Relaxed structures: Pm-3m PrMg(110) on F-43m AlP(110)

2 cells of PrMg(110) on 2 of AlP(110), with [1-1-1] along [1-1-2]; the film is strained by −1.2% and −1.2% in the plane and +0.9% along its normal. The learned potential PET-MAD placed the film on the substrate, for up to three pairs of terminations. DFT then relaxed up to 6 Å on each side of the interface, with the rest of the substrate held and the rest of the film rigid, and the same atoms of each slab alone.

The interface (20 Al, 10 Mg, 20 P and 10 Pr atoms), relaxed in r2SCAN+rVV10:
60
Lattice="3.8633 5.4636 0 -3.8633 5.4636 0 0 0 44.8" pbc="T T F"
P -0.005 1.223 6.935
P -0.005 6.686 6.935
Al -1.936 7.79 7.542
Al 1.927 7.79 7.542
Al -0.001 0.003 8.957
Al -0.001 5.466 8.957
P -1.934 4.099 9.052
P 1.93 4.099 9.052
P 0 1.342 10.95
P 0 6.806 10.95
Al -1.93 8.181 10.989
Al 1.933 8.181 10.989
Al 0 0 12.897
P -1.932 4.098 12.897
P 1.932 4.098 12.897
Al 0 5.464 12.897
P 0 1.366 14.829
Al -1.932 2.732 14.829
Al 1.932 2.732 14.829
P 0 6.83 14.829
Al 0 0 16.76
P -1.932 4.098 16.76
P 1.932 4.098 16.76
Al 0 5.464 16.76
P 0 1.366 18.692
Al -1.932 2.732 18.692
Al 1.932 2.732 18.692
P 0 6.83 18.692
P -1.932 4.093 20.631
P 1.931 4.093 20.63
Al -0.001 5.457 20.623
Al 0 10.921 20.623
P -0.001 1.364 22.561
P -0.001 6.827 22.561
Al -1.933 8.187 22.562
Al 1.931 8.187 22.562
Al -0.001 0.071 24.541
P -1.933 4.036 24.525
P 1.93 4.036 24.525
Al -0.002 5.534 24.541
Pr -0.001 2.767 26.452
Pr -0.002 8.23 26.452
Mg -1.933 5.532 26.782
Mg 1.93 5.532 26.782
Mg -1.933 2.907 29.288
Mg 1.929 2.907 29.288
Pr -0.002 0.175 29.503
Pr -0.002 5.64 29.503
Pr -0.002 2.901 32.189
Mg -1.934 5.633 32.189
Mg 1.93 5.633 32.189
Pr -0.002 8.365 32.189
Pr -0.003 0.172 35.009
Mg -1.93 2.905 35.038
Mg 1.934 2.905 35.038
Pr -0.003 5.636 35.009
Mg -1.935 5.626 37.745
Mg 1.928 5.626 37.745
Pr -0.003 2.894 37.779
Pr -0.003 8.358 37.779

The strained slab of Pm-3m PrMg(110) alone (10 Mg and 10 Pr atoms), relaxed in r2SCAN+rVV10:
20
Lattice="3.8633 5.4636 0 -3.8633 5.4636 0 0 0 25.6" pbc="T T F"
Pr 0.001 2.771 7.327
Mg -1.923 5.508 7.332
Mg 1.916 5.513 7.332
Pr -0.008 8.255 7.317
Mg -1.954 2.852 10.014
Mg 1.946 2.852 10.018
Pr -0.004 0.129 10.084
Pr -0.004 5.567 10.091
Pr -0.004 2.833 12.818
Mg -1.936 5.565 12.818
Mg 1.928 5.565 12.818
Pr -0.004 8.297 12.818
Pr -0.005 0.104 15.639
Pr -0.005 5.568 15.639
Mg -1.932 2.837 15.667
Mg 1.931 2.837 15.667
Pr -0.005 2.826 18.409
Mg -1.937 5.558 18.375
Mg 1.926 5.558 18.375
Pr -0.005 8.29 18.409
